Relaxed structures: Fm-3m ZrO2(110) on P-43n Ag3PO4(110)

3 cells of ZrO2(110) on 1 of Ag3PO4(110), with [1-1-2] along [001]; the film is strained by −3.9% and −3.9% in the plane and +3.4% along its normal. The learned potential PET-MAD placed the film on the substrate, for up to three pairs of terminations. DFT then relaxed up to 6 Å on each side of the interface, with the rest of the substrate held and the rest of the film rigid, and the same atoms of each slab alone.

The interface (36 Ag, 114 O, 12 P and 33 Zr atoms), relaxed in r2SCAN+rVV10:
195
Lattice="5.9819 0 0 0 8.4597 0 0 0 57.6" pbc="T T F"
Ag 5.541 6.856 6.52
O 1.556 8.362 6.738
O 4.981 4.511 6.806
Ag 3.026 3.537 7.182
Ag 5.742 1.019 7.298
O 3.6 1.22 7.521
O 0.921 3.062 7.703
O 3.572 7.17 7.749
P 2.695 8.443 7.77
P 5.959 4.258 7.971
O 0.85 5.512 8.227
O 2.064 0.127 9.207
Ag 3.128 5.499 9.178
O 5.114 3.979 9.265
Ag 5.921 7.225 9.298
Ag 4.878 1.975 10.006
Ag 1.935 2.198 9.981
O 2.109 4.237 10.931
O 5.065 8.457 10.95
Ag 2.924 7.513 11.146
Ag 5.949 5.133 11.218
P 0 0 12.216
O 0.893 1.264 12.216
O 3.885 2.966 12.216
P 2.991 4.23 12.216
O 3.885 5.494 12.216
O 0.893 7.196 12.216
Ag 2.991 1.058 13.274
Ag 0 3.172 13.274
O 5.088 0 13.48
O 2.097 4.23 13.48
Ag 1.496 6.345 14.331
Ag 4.486 6.345 14.331
O 2.097 0 15.182
O 5.088 4.23 15.182
Ag 0 1.058 15.388
Ag 2.991 3.172 15.388
P 2.991 0 16.446
O 3.885 1.264 16.446
O 0.893 2.966 16.446
P 0 4.23 16.446
O 0.893 5.494 16.446
O 3.885 7.196 16.446
Ag 2.991 5.287 17.503
Ag 0 7.402 17.503
O 2.097 0 17.71
O 5.088 4.23 17.71
Ag 1.496 2.115 18.561
Ag 4.486 2.115 18.561
O 5.088 0 19.412
O 2.097 4.23 19.412
Ag 0 5.287 19.618
Ag 2.991 7.402 19.618
P 0 0 20.676
O 0.893 1.264 20.676
O 3.885 2.966 20.676
P 2.991 4.23 20.676
O 3.885 5.494 20.676
O 0.893 7.196 20.676
Ag 2.991 1.058 21.733
Ag 0 3.172 21.733
O 5.088 0 21.939
O 2.097 4.23 21.939
Ag 1.496 6.345 22.791
Ag 4.486 6.345 22.791
O 2.097 0 23.642
O 5.088 4.23 23.642
Ag 0 1.058 23.848
Ag 2.991 3.172 23.848
P 2.991 0 24.906
O 3.885 1.264 24.906
O 0.893 2.966 24.906
P 0 4.23 24.906
O 0.893 5.494 24.906
O 3.885 7.196 24.906
Ag 2.896 5.135 25.965
Ag 5.875 7.499 26.057
O 2.031 8.454 26.133
O 5.069 4.223 26.157
Ag 4.872 2.006 26.964
Ag 1.79 1.894 27.162
Ag 5.842 5.355 28.071
Ag 3.115 7.791 28.096
O 1.622 3.665 28.302
O 3.379 5.478 28.274
O 4.925 0.469 28.646
O 0.887 7.345 28.641
O 4.059 3.154 28.922
P 2.916 4.196 28.992
P 5.927 8.172 29.567
O 0.749 0.768 30.356
Ag 3.553 1.271 30.395
Ag 5.747 3.617 30.448
O 5.133 7.174 30.434
O 2.561 4.469 30.459
Ag 2.359 7.022 30.584
O 2.883 1.942 32.356
O 0.851 3.312 32.429
O 4.893 4.753 32.39
O 4.872 0.54 32.508
O 2.931 6.206 32.544
O 0.932 7.548 32.538
Zr 0.894 1.189 32.606
Zr 2.875 4.07 32.578
Zr 4.935 6.868 32.629
Zr 5.874 4.036 34.226
O 1.92 0.558 34.333
Zr 3.921 1.218 34.263
O 3.875 3.336 34.3
O 1.919 4.718 34.312
Zr 1.912 6.874 34.305
O 5.935 1.912 34.358
O 5.875 6.141 34.364
O 3.941 7.556 34.386
O 4.851 0.564 36.202
Zr 0.899 1.25 36.237
O 2.903 1.939 36.211
O 0.858 3.385 36.194
Zr 2.889 4.044 36.234
O 4.88 4.74 36.196
O 2.847 6.183 36.205
Zr 4.884 6.867 36.234
O 0.906 7.583 36.192
O 1.877 0.54 38.061
Zr 3.892 1.231 38.061
O 5.906 1.922 38.062
O 3.871 3.36 38.061
Zr 5.886 4.051 38.061
O 1.918 4.742 38.062
O 5.865 6.18 38.061
Zr 1.898 6.871 38.061
O 3.912 7.562 38.062
O 4.868 0.54 39.919
Zr 0.901 1.231 39.918
O 2.915 1.922 39.919
O 0.88 3.36 39.919
Zr 2.895 4.051 39.918
O 4.909 4.742 39.919
O 2.874 6.18 39.919
Zr 4.889 6.871 39.918
O 0.921 7.562 39.919
O 1.877 0.54 41.776
Zr 3.892 1.231 41.776
O 5.906 1.922 41.776
O 3.871 3.36 41.776
Zr 5.886 4.051 41.776
O 1.918 4.742 41.776
O 5.865 6.18 41.776
Zr 1.898 6.871 41.776
O 3.912 7.562 41.776
O 4.868 0.54 43.633
Zr 0.901 1.231 43.633
O 2.915 1.922 43.633
O 0.88 3.36 43.633
Zr 2.895 4.051 43.633
O 4.909 4.742 43.633
O 2.874 6.18 43.633
Zr 4.889 6.871 43.633
O 0.921 7.562 43.633
O 1.877 0.54 45.49
Zr 3.892 1.231 45.49
O 5.906 1.922 45.49
O 3.871 3.36 45.49
Zr 5.886 4.051 45.49
O 1.918 4.742 45.49
O 5.865 6.18 45.49
Zr 1.898 6.871 45.49
O 3.912 7.562 45.49
O 4.877 0.535 47.338
Zr 0.902 1.229 47.273
O 2.921 1.919 47.339
O 0.889 3.355 47.338
Zr 2.896 4.049 47.273
O 4.915 4.738 47.339
O 2.883 6.175 47.338
Zr 4.89 6.869 47.273
O 0.927 7.558 47.339
O 1.875 0.543 49.183
O 5.895 1.931 49.188
O 3.869 3.363 49.183
O 1.907 4.751 49.188
O 5.863 6.183 49.183
O 3.901 7.571 49.188
Zr 3.888 1.234 49.352
Zr 5.882 4.054 49.352
Zr 1.894 6.873 49.352
Zr 0.897 1.232 50.834
Zr 2.891 4.052 50.834
Zr 4.885 6.872 50.834
O 4.898 0.519 51.1
O 2.889 1.938 51.092
O 0.91 3.339 51.1
O 4.883 4.758 51.092
O 2.904 6.159 51.1
O 0.895 7.578 51.092

The strained slab of Fm-3m ZrO2(110) alone (66 O and 33 Zr atoms), relaxed in r2SCAN+rVV10:
99
Lattice="5.9819 0 0 0 8.4597 0 0 0 32" pbc="T T F"
O 4.886 0.539 6.668
O 2.883 1.955 6.669
O 0.898 3.359 6.668
O 4.877 4.775 6.669
O 2.892 6.179 6.668
O 0.889 7.595 6.669
Zr 0.893 1.247 6.915
Zr 2.887 4.067 6.915
Zr 4.881 6.887 6.915
Zr 3.884 1.248 8.406
Zr 5.878 4.067 8.406
Zr 1.89 6.887 8.406
O 1.873 0.554 8.572
O 5.894 1.941 8.571
O 3.867 3.374 8.572
O 1.906 4.761 8.571
O 5.861 6.194 8.572
O 3.9 7.581 8.571
O 4.857 0.559 10.425
O 2.909 1.937 10.425
O 0.869 3.379 10.425
O 4.903 4.757 10.425
O 2.863 6.199 10.425
O 0.915 7.577 10.425
Zr 0.892 1.248 10.485
Zr 2.886 4.068 10.485
Zr 4.88 6.888 10.485
O 1.869 0.557 12.284
Zr 3.883 1.248 12.284
O 5.898 1.939 12.285
O 3.863 3.377 12.284
Zr 5.877 4.068 12.284
O 1.91 4.759 12.285
O 5.857 6.197 12.284
Zr 1.889 6.888 12.284
O 3.904 7.579 12.285
O 4.86 0.557 14.142
Zr 0.892 1.248 14.142
O 2.907 1.939 14.142
O 0.872 3.377 14.142
Zr 2.886 4.068 14.142
O 4.901 4.759 14.142
O 2.866 6.197 14.142
Zr 4.88 6.888 14.142
O 0.913 7.579 14.142
O 1.869 0.557 15.999
Zr 3.883 1.248 15.999
O 5.898 1.939 15.999
O 3.863 3.377 15.999
Zr 5.877 4.068 15.999
O 1.91 4.759 15.999
O 5.857 6.197 15.999
Zr 1.889 6.888 15.999
O 3.904 7.579 15.999
O 4.86 0.557 17.856
Zr 0.892 1.248 17.856
O 2.907 1.939 17.856
O 0.872 3.377 17.856
Zr 2.886 4.068 17.856
O 4.901 4.759 17.856
O 2.866 6.197 17.856
Zr 4.88 6.888 17.856
O 0.913 7.579 17.856
O 1.869 0.557 19.713
Zr 3.883 1.248 19.713
O 5.898 1.939 19.714
O 3.863 3.377 19.713
Zr 5.877 4.068 19.713
O 1.91 4.759 19.714
O 5.857 6.197 19.713
Zr 1.889 6.888 19.713
O 3.904 7.579 19.714
Zr 0.894 1.246 21.496
Zr 2.888 4.066 21.496
Zr 4.882 6.886 21.496
O 4.869 0.552 21.561
O 2.913 1.936 21.563
O 0.881 3.372 21.561
O 4.907 4.755 21.563
O 2.875 6.192 21.561
O 0.919 7.575 21.563
O 1.867 0.56 23.406
O 5.886 1.948 23.411
O 3.861 3.38 23.406
O 1.898 4.768 23.411
O 5.854 6.2 23.406
O 3.892 7.588 23.411
Zr 3.88 1.251 23.575
Zr 5.874 4.071 23.575
Zr 1.886 6.891 23.575
Zr 0.889 1.249 25.057
Zr 2.883 4.069 25.057
Zr 4.877 6.889 25.057
O 4.889 0.537 25.323
O 2.881 1.955 25.316
O 0.901 3.356 25.323
O 4.875 4.775 25.316
O 2.896 6.176 25.323
O 0.887 7.595 25.316
